Relaxed point defects in Cs2InCu3Te4 (Ibam)

Each is one defect in a periodic cell, named by the atoms that it adds and removes. Nearby atoms may have rearranged, and its site needn't be the most stable one. Unless it was free, the lattice is the bulk crystal's, which may come from another functional.

Cs in place of one Te atom (Cs13Cu18In6Te23, charge +1), relaxed in r2SCAN+rVV10:
60
Lattice="0 12.2851 0 9.2818 6.1425 -7.8485 -9.2818 6.1425 -7.8485" pbc="T T T"
Cs 2.181 14.503 -13.773
Te -1.351 16.622 -13.56
Te 1.403 20.018 -13.454
Te -1.653 10.631 -13.296
Cu 0.008 18.274 -11.866
In 3.085 18.514 -11.871
Cu 0.116 9.354 -11.824
Cu 2.806 9.396 -11.82
Cu -2.901 12.368 -11.779
In 0.194 12.49 -11.838
In -2.962 18.25 -11.829
Cu -3.31 21.494 -11.823
Cu -3.107 15.296 -11.708
Cu -0.533 15.632 -11.351
Cu 3.077 11.888 -11.296
Cu 3.854 15.942 -11.312
Te 1.562 16.695 -10.251
Te -1.388 19.977 -10.314
Te -4.585 10.796 -10.178
Te 4.496 13.795 -10.162
Te -4.731 16.839 -10.154
Te 4.575 20.167 -10.219
Te -1.731 13.847 -9.966
Te 1.429 10.53 -9.898
Cs -4.314 7.667 -8.257
Cs -7.737 11.117 -8.209
Cs 7.618 7.499 -7.887
Cs -1.546 10.727 -7.877
Cs 1.505 13.709 -7.876
Cs -7.961 16.868 -7.911
Cs 1.577 7.459 -7.801
Cs 4.59 10.74 -7.79
Cs 7.598 13.802 -7.788
Cs -4.723 13.901 -7.756
Cs -1.572 16.907 -7.827
Cs 4.615 16.87 -7.687
Te -5.088 4.801 -5.642
Te -1.495 7.597 -5.585
Te 1.511 10.586 -5.55
Te -4.41 10.793 -5.628
Te -1.485 13.872 -5.553
Te 1.577 4.386 -5.468
Te 4.736 7.748 -5.549
Te 4.534 13.664 -5.485
In -3.213 6.042 -4.033
In 3.053 6.229 -3.952
Cu -3.002 9.121 -3.992
Cu -0.294 9.225 -3.982
Cu 3.187 9.314 -4.001
Cu 0.081 5.984 -3.92
In 0.043 12.246 -3.854
Cu 2.928 12.191 -3.865
Cu -3.1 12.427 -3.874
Cu -0.041 3.217 -3.809
Cu 3.282 15.195 -3.813
Cu -2.6 14.885 -3.521
Te 1.372 7.889 -2.427
Te -1.602 4.605 -2.259
Te -1.752 10.702 -2.312
Te 1.582 13.943 -2.188

Cs in place of one Te atom (Cs13Cu18In6Te23, charge +3), loosely relaxed in r2SCAN+rVV10:
60
Lattice="0 12.2851 0 9.2818 6.1425 -7.8485 -9.2818 6.1425 -7.8485" pbc="T T T"
Te -1.36 10.8 -13.747
Te -1.355 16.75 -13.669
Te 1.464 20.048 -13.553
Cs 1.413 13.82 -12.956
Cu -3.437 11.76 -12.462
Cu -2.783 9.38 -11.878
Cu 2.745 9.42 -11.895
In -2.932 18.261 -11.871
Cu 0.022 18.445 -11.938
In 3.061 18.513 -11.876
Cu 0.017 21.438 -11.936
Cu -3.211 15.265 -11.598
Cu 3.71 15.841 -11.364
Cu -0.707 16.046 -11.349
Cu 3.393 11.741 -11.205
In -1.124 11.547 -11.059
Te -4.443 10.754 -10.261
Te -1.404 20.02 -10.27
Te 4.506 20.27 -10.286
Te 1.502 16.804 -10.227
Te 1.375 10.675 -10.053
Te 4.534 13.82 -10.127
Te -4.667 16.914 -10.145
Te -1.573 14.058 -9.987
Cs -7.745 16.868 -8.165
Cs -4.432 7.721 -8.052
Cs 7.579 7.655 -8.122
Cs -7.609 10.965 -8.066
Cs 7.687 13.816 -7.948
Cs 4.57 16.959 -7.917
Cs 1.602 7.583 -7.793
Cs 4.648 10.82 -7.752
Cs 1.618 13.736 -7.757
Cs -4.615 13.879 -7.805
Cs -1.55 16.962 -7.712
Cs -1.433 10.726 -7.453
Te -5.018 4.771 -5.659
Te 4.839 7.762 -5.601
Te -4.59 10.668 -5.638
Te 1.621 4.409 -5.484
Te -1.408 7.651 -5.529
Te -1.468 13.862 -5.532
Te 4.791 13.914 -5.489
Te 1.776 10.629 -5.398
In -3.167 6.091 -4.038
In 3.084 6.228 -3.975
Cu -3.032 9.155 -4.025
Cu -3.207 12.448 -3.966
Cu 0.1 5.961 -3.913
Cu -0.171 9.291 -3.919
In 0.12 12.258 -3.87
Cu 3.21 15.131 -3.858
Cu -0.046 3.254 -3.849
Cu 3.311 9.077 -3.827
Cu 3.137 12.492 -3.836
Cu -2.637 14.927 -3.57
Te 1.429 7.794 -2.372
Te -1.761 10.77 -2.386
Te -1.565 4.632 -2.284
Te 1.573 13.989 -2.197

Cs in place of one Te atom (Cs13Cu18In6Te23, charge +2, atomic moments summing to 0.6 μB), loosely relaxed in r2SCAN+rVV10:
60
Lattice="0 12.2851 0 9.2818 6.1425 -7.8485 -9.2818 6.1425 -7.8485" pbc="T T T"
Te -1.331 10.793 -13.65
Te -1.347 16.815 -13.74
Te 1.534 20.034 -13.579
Cs 1.338 13.741 -12.845
Cu -3.406 11.785 -12.423
Cu 0.032 18.522 -11.97
Cu -2.906 21.612 -11.985
Cu 2.842 9.386 -11.936
In -2.944 18.249 -11.867
In 3.132 18.528 -11.885
Cu 0.142 21.452 -11.926
Cu -3.272 15.314 -11.54
Cu 3.712 15.858 -11.391
Cu -0.738 16.156 -11.387
Cu 3.489 11.726 -11.232
In -1.245 11.405 -10.805
Te -4.586 10.697 -10.32
Te 1.53 16.843 -10.268
Te -1.432 20.066 -10.313
Te 4.585 20.248 -10.266
Te 1.486 10.667 -10.083
Te 4.561 13.839 -10.124
Te -4.747 16.967 -10.13
Te -1.513 14.142 -10.046
Cs 7.605 7.612 -8.052
Cs -4.443 7.731 -8.071
Cs -7.595 10.962 -8.058
Cs -7.773 16.888 -8.114
Cs 1.597 7.605 -7.851
Cs -4.585 13.835 -7.886
Cs 7.672 13.836 -7.908
Cs 4.601 16.939 -7.861
Cs 4.671 10.813 -7.778
Cs 1.58 13.733 -7.801
Cs -1.598 17.004 -7.718
Cs -1.409 10.708 -7.391
Te -4.937 4.746 -5.696
Te -4.54 10.664 -5.662
Te 1.572 4.433 -5.551
Te 4.825 7.775 -5.564
Te -1.397 7.642 -5.516
Te 4.716 13.844 -5.531
Te -1.468 13.861 -5.545
Te 1.763 10.607 -5.402
In -3.137 6.08 -4.024
In 3.025 6.233 -3.989
Cu -3.029 9.116 -4.001
Cu 3.078 15.112 -3.958
Cu -0.014 3.257 -3.86
Cu 0.113 5.974 -3.906
Cu -0.168 9.301 -3.905
In 0.105 12.242 -3.863
Cu -3.178 12.448 -3.929
Cu 3.058 12.487 -3.87
Cu 3.282 9.081 -3.8
Cu -2.575 14.944 -3.554
Te -1.766 10.752 -2.367
Te -1.529 4.638 -2.258
Te 1.403 7.807 -2.33
Te 1.549 13.977 -2.185

Cu in place of one Te atom (Cs12Cu19In6Te23, charge +1), relaxed in r2SCAN+rVV10:
60
Lattice="0 12.2851 0 9.2818 6.1425 -7.8485 -9.2818 6.1425 -7.8485" pbc="T T T"
Te -1.418 16.705 -13.49
Te 1.48 20.049 -13.531
Te -1.4 10.706 -13.388
In 0.271 12.582 -12.024
In 3.147 18.509 -11.976
Cu -0.068 18.513 -11.941
Cu -3.063 9.409 -11.828
Cu 2.871 9.351 -11.768
Cu -2.993 12.063 -11.774
In -3.045 18.307 -11.834
Cu 0.08 21.336 -11.779
Cu 2.92 11.997 -11.669
Cu -3.116 15.338 -11.717
Cu -0.285 15.299 -11.671
Cu 2.054 14.369 -11.582
Cu 3.974 15.917 -11.534
Te 1.537 16.72 -10.403
Te 4.362 13.803 -10.257
Te -4.649 10.647 -10.188
Te -4.786 16.866 -10.197
Te -1.509 19.982 -10.217
Te 4.65 20.051 -10.222
Te 1.414 10.609 -10.078
Te -1.704 13.775 -10.135
Cs -4.687 13.846 -7.993
Cs 1.581 7.535 -7.878
Cs -4.646 7.569 -7.923
Cs 7.688 7.598 -7.938
Cs -1.493 10.744 -7.934
Cs -7.753 10.819 -7.932
Cs -1.582 16.846 -7.902
Cs -7.773 16.986 -7.922
Cs 4.572 10.729 -7.843
Cs 1.447 13.698 -7.77
Cs 7.672 13.788 -7.837
Cs 4.618 16.907 -7.776
Te -4.56 10.696 -5.884
Te -1.475 7.674 -5.61
Te 4.795 7.66 -5.552
Te 4.676 13.86 -5.574
Te 1.497 4.426 -5.533
Te -4.8 4.515 -5.547
Te 1.652 10.605 -5.495
Te -1.665 13.797 -5.51
Cu -2.77 9.615 -4.358
Cu -0.264 3.263 -3.993
In -3.153 6.151 -4
In 3.05 6.158 -3.951
Cu -0.132 9.229 -3.98
Cu 0.053 6.027 -3.917
Cu 3.245 9.08 -3.944
Cu -3.262 12.162 -3.934
In 0.018 12.228 -3.918
Cu 3.023 12.457 -3.929
Cu 3.172 15.124 -3.915
Cu -3.01 15.343 -3.911
Te 1.4 7.787 -2.354
Te -1.595 4.627 -2.261
Te -1.692 10.673 -2.295
Te 1.479 13.975 -2.314

Cu in place of one Te atom (Cs12Cu19In6Te23, charge -1), loosely relaxed in r2SCAN+rVV10:
60
Lattice="0 12.2851 0 9.2818 6.1425 -7.8485 -9.2818 6.1425 -7.8485" pbc="T T T"
Te -1.716 16.778 -13.509
Te -1.584 10.582 -13.367
Te 1.48 19.86 -13.364
In -0.053 12.786 -12.251
Cu 2.999 12.495 -12.176
Cu 1.745 14.569 -12.209
Cu 4.073 14.669 -12.231
Cu 2.85 9.306 -11.842
Cu -3.31 9.393 -11.798
Cu -0.249 18.335 -11.823
In 3.216 18.262 -11.826
In -3.155 18.462 -11.786
Cu 0.17 21.499 -11.808
Cu -0.618 15.341 -11.73
Cu -2.945 12.047 -11.626
Cu -3.284 15.377 -11.648
Te 1.377 16.588 -10.518
Te 1.526 11.003 -10.419
Te -1.502 20.1 -10.229
Te 4.6 20.083 -10.191
Te -4.821 16.966 -10.111
Te -4.684 10.69 -10.049
Te -1.892 13.853 -10.013
Te 4.896 14.045 -9.82
Cs 1.547 7.63 -8.019
Cs -1.416 10.77 -7.952
Cs 1.516 13.772 -7.963
Cs -1.574 16.93 -7.954
Cs 7.676 7.631 -7.914
Cs 4.519 10.786 -7.94
Cs -4.628 7.604 -7.797
Cs -4.772 13.767 -7.803
Cs 7.859 13.759 -7.782
Cs 4.629 17.031 -7.791
Cs -7.759 17.003 -7.693
Cs -7.679 10.467 -7.417
Te 1.522 4.493 -5.596
Te -1.456 7.576 -5.577
Te -1.511 13.895 -5.617
Te 4.529 13.887 -5.593
Te -4.66 4.419 -5.491
Te 4.734 7.68 -5.509
Te 1.611 10.547 -5.514
Te -4.248 10.662 -5.541
Cu -0.11 3.259 -3.977
In 0.083 12.301 -3.957
Cu 2.972 12.361 -3.96
Cu 0.08 6.058 -3.928
In 3.05 6.139 -3.914
In -3.276 6.212 -3.867
Cu -2.814 9.131 -3.865
Cu -0.158 9.066 -3.914
Cu 3.254 9.218 -3.899
Cu -2.982 12.489 -3.87
Cu 3.182 15.321 -3.918
Cu -2.87 15.135 -3.812
Te -1.529 4.603 -2.296
Te 1.473 7.783 -2.294
Te -1.545 10.771 -2.289
Te 1.556 14.019 -2.311

Cu in place of one Te atom (Cs12Cu19In6Te23, charge -2, atomic moments summing to 0.6 μB), relaxed in r2SCAN+rVV10:
60
Lattice="0 12.2851 0 9.2818 6.1425 -7.8485 -9.2818 6.1425 -7.8485" pbc="T T T"
Te -1.742 16.755 -13.514
Te -1.655 10.59 -13.386
Te 1.515 19.836 -13.321
In -0.063 12.756 -12.267
Cu 3.011 12.58 -12.228
Cu 1.692 14.592 -12.162
Cu 4.015 14.809 -12.237
Cu -0.228 18.358 -11.864
Cu 0.165 21.528 -11.863
Cu -3.332 9.352 -11.774
In -3.153 18.454 -11.801
Cu 2.898 21.499 -11.78
Cu -0.757 15.234 -11.727
Cu -3.055 11.966 -11.63
Cu -3.352 15.321 -11.632
In 3.266 18.154 -11.646
Te 1.543 11 -10.457
Te 1.127 16.511 -10.47
Te -1.518 20.119 -10.253
Te 4.747 20.231 -10.177
Te -4.839 16.988 -10.117
Te -4.76 10.63 -10.037
Te -2.008 13.747 -10.021
Te 4.887 14.059 -9.872
Cs 1.585 7.614 -8.144
Cs -1.368 10.738 -7.977
Cs 1.501 13.756 -7.985
Cs 7.681 7.643 -7.905
Cs 4.522 10.831 -7.944
Cs -1.633 16.91 -7.947
Cs 4.594 17.076 -7.904
Cs -4.586 7.605 -7.772
Cs 7.889 13.767 -7.767
Cs -4.794 13.76 -7.727
Cs -7.781 16.983 -7.663
Cs -7.638 10.399 -7.264
Te 1.558 4.451 -5.615
Te -1.323 7.558 -5.573
Te 4.673 7.698 -5.55
Te -4.139 10.66 -5.6
Te -1.497 13.931 -5.63
Te 4.544 13.89 -5.627
Te -4.682 4.488 -5.471
Te 1.631 10.599 -5.514
Cu -0.093 3.279 -3.968
Cu 0.201 6.038 -3.928
In 3.055 6.129 -3.919
In -3.191 6.228 -3.875
Cu -2.769 9.089 -3.929
Cu -0.096 9.143 -3.905
Cu 3.229 9.222 -3.88
In 0.056 12.308 -3.95
Cu 2.973 12.442 -3.949
Cu -3.023 12.526 -3.918
Cu 3.166 15.207 -3.91
Cu -2.768 15.245 -3.811
Te -1.42 4.68 -2.268
Te 1.506 7.814 -2.282
Te -1.57 10.761 -2.3
Te 1.526 14.01 -2.273

Cu in place of one In atom (Cs12Cu19In5Te24, charge -2), loosely relaxed in r2SCAN+rVV10:
60
Lattice="0 12.2851 0 9.2818 6.1425 -7.8485 -9.2818 6.1425 -7.8485" pbc="T T T"
Te -1.555 10.639 -13.373
Te 1.521 13.699 -13.401
Te -1.514 16.701 -13.33
Te 1.486 19.975 -13.338
Cu 2.895 15.224 -11.859
Cu -3.264 21.594 -11.924
Cu 0.171 9.386 -11.776
Cu -0.154 12.245 -11.771
Cu 3.043 12.296 -11.763
Cu 0.184 15.244 -11.762
In -3.038 18.441 -11.775
Cu -0.089 18.395 -11.773
In 3.229 18.441 -11.776
Cu 2.888 9.348 -11.687
Cu -2.811 12.279 -11.745
Cu -3.251 15.234 -11.607
Te -4.586 10.73 -10.171
Te -1.517 13.925 -10.174
Te 4.61 14.046 -10.203
Te 1.521 16.883 -10.189
Te -1.487 20.146 -10.215
Te 1.542 10.871 -10.125
Te -4.742 16.956 -10.105
Te 4.788 20.103 -10.138
Cs 1.582 7.673 -7.974
Cs 1.505 13.789 -7.959
Cs -1.501 10.814 -7.937
Cs 4.617 10.786 -7.902
Cs -4.613 13.77 -7.942
Cs -1.566 16.913 -7.928
Cs -4.675 7.637 -7.791
Cs 7.784 7.611 -7.762
Cs 7.712 13.794 -7.772
Cs 4.661 16.944 -7.758
Cs -7.707 10.754 -7.717
Cs -7.772 16.933 -7.728
Te 1.465 4.467 -5.551
Te -1.501 7.641 -5.586
Te -4.521 10.607 -5.563
Te -1.577 13.806 -5.577
Te 4.514 13.755 -5.592
Te -4.683 4.382 -5.488
Te 4.693 7.689 -5.511
Te 1.571 10.547 -5.538
Cu -0.184 3.163 -3.94
In -3.206 6.139 -3.921
In 3.017 6.138 -3.918
Cu 0.093 6.178 -3.923
Cu -0.186 9.099 -3.918
Cu -2.887 9.302 -3.946
Cu 3.279 9.315 -3.933
Cu 2.973 12.246 -3.937
Cu -3.151 12.262 -3.926
In 0.088 12.286 -3.929
Cu -2.878 15.292 -3.906
Cu 3.259 15.289 -3.932
Te -1.472 4.654 -2.27
Te 1.49 7.842 -2.298
Te -1.56 10.754 -2.271
Te 1.593 14.006 -2.328

Cu in place of one In atom (Cs12Cu19In5Te24, charge -1, atomic moments summing to 0.8 μB), relaxed in r2SCAN+rVV10:
60
Lattice="0 12.2851 0 9.2818 6.1425 -7.8485 -9.2818 6.1425 -7.8485" pbc="T T T"
Te -1.567 10.683 -13.356
Te 1.521 13.656 -13.376
Te -1.508 16.663 -13.314
Te 1.47 19.998 -13.329
Cu -3.263 9.347 -11.898
Cu 0.171 9.426 -11.796
Cu -0.137 12.243 -11.772
Cu -2.905 12.317 -11.775
Cu 3.127 12.305 -11.769
Cu 0.17 15.19 -11.763
Cu 2.905 15.161 -11.849
In -3.007 18.443 -11.774
Cu -0.098 18.392 -11.774
In 3.191 18.444 -11.772
Cu 2.909 9.391 -11.692
Cu -3.259 15.183 -11.62
Te -4.588 10.741 -10.16
Te 1.541 10.92 -10.165
Te -1.51 13.875 -10.189
Te 4.621 14.021 -10.192
Te 1.509 16.857 -10.208
Te 4.74 20.128 -10.163
Te -1.473 20.18 -10.23
Te -4.691 16.924 -10.114
Cs 1.566 7.664 -7.986
Cs -1.519 10.791 -7.879
Cs 4.626 10.801 -7.89
Cs -4.634 13.763 -7.913
Cs 1.529 13.801 -7.889
Cs -1.548 16.913 -7.929
Cs -4.665 7.627 -7.802
Cs 7.771 7.632 -7.82
Cs 7.721 13.798 -7.769
Cs -7.756 16.917 -7.79
Cs 4.642 16.942 -7.783
Cs -7.717 10.754 -7.705
Te 1.453 4.466 -5.555
Te -1.492 7.656 -5.589
Te -1.597 13.796 -5.572
Te 4.551 13.779 -5.572
Te -4.68 4.409 -5.503
Te 4.681 7.681 -5.521
Te -4.566 10.595 -5.539
Te 1.592 10.559 -5.529
Cu -2.893 9.306 -3.952
Cu 3.239 15.315 -3.957
Cu -0.173 3.141 -3.944
In -3.159 6.131 -3.919
In 3 6.134 -3.913
Cu 0.087 6.183 -3.922
Cu -0.18 9.111 -3.908
Cu 3.258 9.316 -3.91
Cu 2.995 12.249 -3.923
Cu -3.156 12.258 -3.928
In 0.088 12.287 -3.925
Cu -2.883 15.293 -3.906
Te -1.452 4.633 -2.265
Te 1.487 7.847 -2.296
Te -1.582 10.765 -2.277
Te 1.621 13.995 -2.328

In in place of one Te atom (Cs12Cu18In7Te23, charge +1), relaxed in r2SCAN+rVV10:
60
Lattice="0 12.2851 0 9.2818 6.1425 -7.8485 -9.2818 6.1425 -7.8485" pbc="T T T"
In 2.165 13.909 -13.76
Te -1.26 16.635 -13.449
Te 1.597 19.989 -13.422
Te -1.179 10.909 -13.32
In 3.152 18.214 -11.891
Cu 0.024 18.455 -11.872
Cu -2.861 9.519 -11.844
Cu 2.872 9.521 -11.776
Cu -2.932 12.157 -11.793
Cu -3.041 15.375 -11.754
In -2.911 18.296 -11.839
Cu 0.229 21.45 -11.797
In 0.269 12.708 -11.59
Cu -0.254 15.427 -11.413
Cu 2.92 12.239 -11.335
Cu 2.177 14.613 -11.15
Te -4.61 10.727 -10.291
Te -4.737 16.854 -10.253
Te -1.386 20.069 -10.282
Te 4.534 20.158 -10.342
Te 4.508 14.005 -10.091
Te 1.439 16.862 -10.087
Te -1.795 13.865 -9.99
Te 1.45 10.638 -9.915
Cs -4.452 7.665 -8.339
Cs -7.709 10.89 -8.094
Cs -7.836 16.897 -8.146
Cs 7.738 7.63 -7.984
Cs 1.611 7.59 -7.808
Cs -1.654 10.731 -7.783
Cs 4.676 10.805 -7.806
Cs -4.747 13.815 -7.809
Cs 7.778 13.843 -7.753
Cs -1.661 16.92 -7.823
Cs 4.688 16.992 -7.768
Cs 1.535 13.708 -7.697
Te 1.571 4.42 -5.593
Te -5.206 5.004 -5.607
Te -1.437 7.62 -5.627
Te 4.853 7.726 -5.583
Te -4.834 10.201 -5.631
Te -1.631 13.834 -5.602
Te 1.663 10.622 -5.532
Te 4.815 13.907 -5.526
Cu -3.051 9.106 -4.056
Cu 0.108 6.002 -4.018
In 3.067 6.223 -4.029
In -3.288 6.251 -4.015
Cu 3.24 9.108 -3.99
Cu -0.212 9.253 -4.022
In -0.006 12.194 -3.965
Cu 3.098 12.472 -3.981
Cu -0.077 3.324 -3.926
Cu 3.185 15.123 -3.937
Cu -2.989 12.517 -3.721
Cu -2.605 14.988 -3.547
Te -1.618 4.714 -2.357
Te 1.385 7.801 -2.439
Te -1.791 10.657 -2.38
Te 1.476 13.955 -2.383

In in place of one Te atom (Cs12Cu18In7Te23, charge +3), relaxed in r2SCAN+rVV10:
60
Lattice="0 12.2851 0 9.2818 6.1425 -7.8485 -9.2818 6.1425 -7.8485" pbc="T T T"
Te -1.463 16.763 -13.545
Te 1.44 19.996 -13.519
Te -1.516 10.566 -13.361
In 1.87 14.404 -12.81
Cu -0.094 18.487 -11.891
In 3.119 18.523 -11.913
Cu 2.915 9.284 -11.791
Cu -3.234 9.359 -11.831
Cu -3.023 12.069 -11.781
In 0.082 12.283 -11.807
Cu -3.162 15.424 -11.774
In -3.048 18.357 -11.824
Cu 0.07 21.28 -11.771
Cu 2.861 11.968 -11.603
Cu 3.744 15.8 -11.619
Cu -0.487 15.656 -11.505
Te 4.334 13.761 -10.313
Te 1.512 16.744 -10.332
Te -1.696 13.83 -10.187
Te -4.757 16.895 -10.184
Te -1.514 20.009 -10.189
Te 4.615 20.083 -10.188
Te 1.431 10.485 -10.052
Te -4.61 10.731 -10.144
Cs -7.713 10.89 -7.978
Cs 7.638 13.782 -7.973
Cs -4.609 7.668 -7.905
Cs -4.701 13.912 -7.911
Cs -7.832 16.963 -7.949
Cs 1.581 7.492 -7.786
Cs 7.77 7.578 -7.845
Cs -1.486 10.741 -7.849
Cs 4.606 10.745 -7.834
Cs 1.484 13.694 -7.847
Cs -1.598 16.909 -7.84
Cs 4.614 16.904 -7.85
Te -4.462 10.82 -5.729
Te -4.993 4.64 -5.577
Te -1.476 7.662 -5.558
Te 4.814 7.655 -5.55
Te -1.538 13.846 -5.58
Te 4.639 13.856 -5.573
Te 1.551 4.409 -5.529
Te 1.686 10.59 -5.506
Cu -2.769 9.568 -4.263
In -3.181 6.078 -4.03
In 3.052 6.174 -3.953
Cu -0.128 9.26 -3.966
Cu -0.093 3.239 -3.919
Cu 0.084 5.989 -3.924
Cu 3.269 9.114 -3.937
In 0.088 12.249 -3.941
Cu -3.047 12.345 -3.932
Cu 3.028 12.42 -3.922
Cu 3.251 15.167 -3.861
Cu -2.614 14.848 -3.52
Te 1.414 7.809 -2.37
Te -1.575 4.587 -2.287
Te -1.643 10.748 -2.297
Te 1.552 13.995 -2.303

In in place of one Te atom (Cs12Cu18In7Te23, charge -1), relaxed in r2SCAN+rVV10:
60
Lattice="0 12.2851 0 9.2818 6.1425 -7.8485 -9.2818 6.1425 -7.8485" pbc="T T T"
In 1.95 13.934 -13.614
Te 1.459 19.97 -13.352
Te -1.753 10.5 -13.344
Te -1.325 16.552 -13.342
In 0.115 12.474 -12.047
Cu -2.878 12.411 -11.861
Cu 0.14 9.385 -11.823
In -2.959 18.304 -11.796
Cu -0.079 18.323 -11.771
In 3.187 18.364 -11.845
Cu -3.365 21.386 -11.827
Cu 2.832 9.409 -11.727
Cu -3.184 15.226 -11.653
Cu 0.121 15.365 -11.505
Cu 2.951 12.469 -11.314
Cu 2.559 14.893 -11.27
Te -1.427 20.096 -10.262
Te 4.648 20.2 -10.282
Te -4.537 10.835 -10.224
Te -1.604 13.898 -10.075
Te 4.74 14.099 -10.059
Te -4.702 16.877 -10.11
Te 1.475 10.755 -9.995
Te 1.565 16.967 -10.036
Cs -4.507 7.764 -8.098
Cs -1.551 10.779 -7.873
Cs 4.664 10.774 -7.897
Cs -7.644 10.863 -7.93
Cs 1.554 13.768 -7.902
Cs -7.976 16.905 -7.943
Cs -1.589 16.957 -7.921
Cs 7.784 7.544 -7.84
Cs 1.564 7.659 -7.845
Cs 7.727 13.698 -7.755
Cs 4.639 16.989 -7.766
Cs -4.704 13.916 -7.746
Te -1.533 13.943 -5.712
Te 1.545 4.452 -5.565
Te -1.536 7.57 -5.614
Te 4.694 7.792 -5.571
Te 1.487 10.558 -5.559
Te -4.451 10.69 -5.6
Te -5.284 4.979 -5.536
Te 4.494 13.623 -5.507
Cu 0.124 6.176 -4.002
In 3.053 6.2 -3.977
Cu -0.235 9.039 -3.967
Cu -2.922 9.227 -4.033
Cu 3.187 9.374 -3.954
Cu -3.04 12.37 -4.031
In 0.04 12.353 -3.975
Cu 0.031 3.076 -3.917
In -3.299 6.106 -3.95
Cu 2.932 12.094 -3.881
Cu 3.264 15.304 -3.902
Cu -2.516 14.853 -3.568
Te -1.478 4.619 -2.372
Te 1.463 7.841 -2.352
Te -1.628 10.764 -2.385
Te 1.638 13.953 -2.302

In in place of one Te atom (Cs12Cu18In7Te23, charge -3), loosely relaxed in r2SCAN+rVV10:
60
Lattice="0 12.2851 0 9.2818 6.1425 -7.8485 -9.2818 6.1425 -7.8485" pbc="T T T"
In 2.002 14.229 -13.621
Te -0.283 16.356 -13.55
Te 1.633 20.106 -13.35
Te -1.712 10.513 -13.278
In 0.108 12.625 -12.169
In -2.925 17.611 -12.127
Cu -2.854 12.492 -11.879
Cu -3.311 21.171 -11.901
In 3.151 18.351 -11.821
Cu 0.123 9.276 -11.719
Cu 2.93 9.453 -11.669
Cu 2.897 12.366 -11.694
Cu 0.039 18.11 -11.669
Cu 0.279 15.309 -11.289
Cu -3.678 15.148 -11.234
Cu 2.686 14.709 -11.098
Te -4.462 10.838 -10.406
Te -1.489 19.841 -10.418
Te 4.689 20.095 -10.199
Te 1.467 10.842 -10.053
Te -1.651 14.014 -10.096
Te 4.907 14.142 -9.936
Te 1.731 16.898 -9.876
Te -5.012 16.898 -9.836
Cs -7.456 10.984 -8.314
Cs -4.483 7.754 -8.198
Cs 1.515 7.742 -7.99
Cs -1.552 10.787 -8.046
Cs 7.742 7.582 -7.88
Cs 4.614 10.799 -7.947
Cs -1.664 16.963 -7.921
Cs -4.713 13.811 -7.823
Cs 1.486 13.777 -7.826
Cs -7.939 17.023 -7.694
Cs 4.649 16.943 -7.553
Cs 7.794 13.521 -7.421
Te -1.547 7.719 -5.689
Te -4.553 10.641 -5.656
Te 1.48 10.592 -5.594
Te -1.668 13.912 -5.64
Te 1.393 4.552 -5.545
Te 4.673 7.878 -5.524
Te 4.407 13.622 -5.548
Te -4.8 4.698 -5.449
Cu -2.936 9.374 -4.07
Cu -0.098 6.252 -3.959
In 2.957 6.263 -3.981
Cu -0.252 9.154 -3.99
Cu -3.175 12.281 -4.024
In 0.039 12.367 -3.983
Cu 3.259 15.295 -3.95
Cu -0.188 3.126 -3.932
In -3.173 6.289 -3.888
Cu 3.015 12.108 -3.875
Cu -3.003 15.319 -3.913
Cu 3.051 9.421 -3.833
Te -1.603 10.798 -2.354
Te -1.533 4.626 -2.294
Te 1.332 7.876 -2.338
Te 1.584 14.019 -2.35

In in place of one Te atom (Cs12Cu18In7Te23, charge +2, atomic moments summing to 0.7 μB), relaxed in r2SCAN+rVV10:
60
Lattice="0 12.2851 0 9.2818 6.1425 -7.8485 -9.2818 6.1425 -7.8485" pbc="T T T"
Te -1.433 16.746 -13.539
Te 1.443 20.003 -13.516
Te -1.501 10.584 -13.361
In 1.878 14.37 -12.899
Cu -0.088 18.477 -11.882
In 3.123 18.514 -11.914
Cu 2.9 9.302 -11.783
Cu -3.228 9.36 -11.833
Cu -3.007 12.076 -11.785
In 0.098 12.326 -11.778
Cu -3.165 15.414 -11.769
In -3.046 18.338 -11.832
Cu 0.071 21.292 -11.771
Cu 3.733 15.793 -11.683
Cu 2.834 11.954 -11.563
Cu -0.501 15.618 -11.481
Te 4.318 13.776 -10.331
Te 1.517 16.718 -10.35
Te -4.62 10.73 -10.15
Te -4.771 16.89 -10.188
Te -1.525 19.998 -10.196
Te 4.615 20.085 -10.186
Te -1.734 13.826 -10.139
Te 1.421 10.465 -10.005
Cs -7.695 10.894 -7.996
Cs -4.602 7.681 -7.914
Cs -1.487 10.745 -7.874
Cs 1.484 13.694 -7.854
Cs 7.643 13.785 -7.935
Cs -4.712 13.914 -7.898
Cs -7.836 16.958 -7.948
Cs 1.576 7.479 -7.79
Cs 7.766 7.574 -7.841
Cs 4.601 10.739 -7.839
Cs -1.606 16.921 -7.848
Cs 4.622 16.896 -7.84
Te -4.424 10.852 -5.741
Te -5.008 4.671 -5.577
Te -1.469 7.666 -5.558
Te 4.817 7.662 -5.563
Te 4.638 13.839 -5.58
Te -1.511 13.867 -5.583
Te 1.568 4.416 -5.527
Te 1.669 10.589 -5.515
Cu -2.764 9.575 -4.261
In -3.185 6.087 -4.028
In 3.063 6.186 -3.955
Cu -0.127 9.266 -3.963
Cu -0.075 3.258 -3.903
Cu 0.085 5.987 -3.921
Cu 3.263 9.114 -3.95
In 0.076 12.242 -3.933
Cu -3.028 12.353 -3.929
Cu 3.023 12.418 -3.926
Cu 3.251 15.157 -3.862
Cu -2.609 14.848 -3.524
Te 1.41 7.805 -2.368
Te -1.584 4.591 -2.28
Te -1.655 10.736 -2.28
Te 1.543 13.979 -2.294
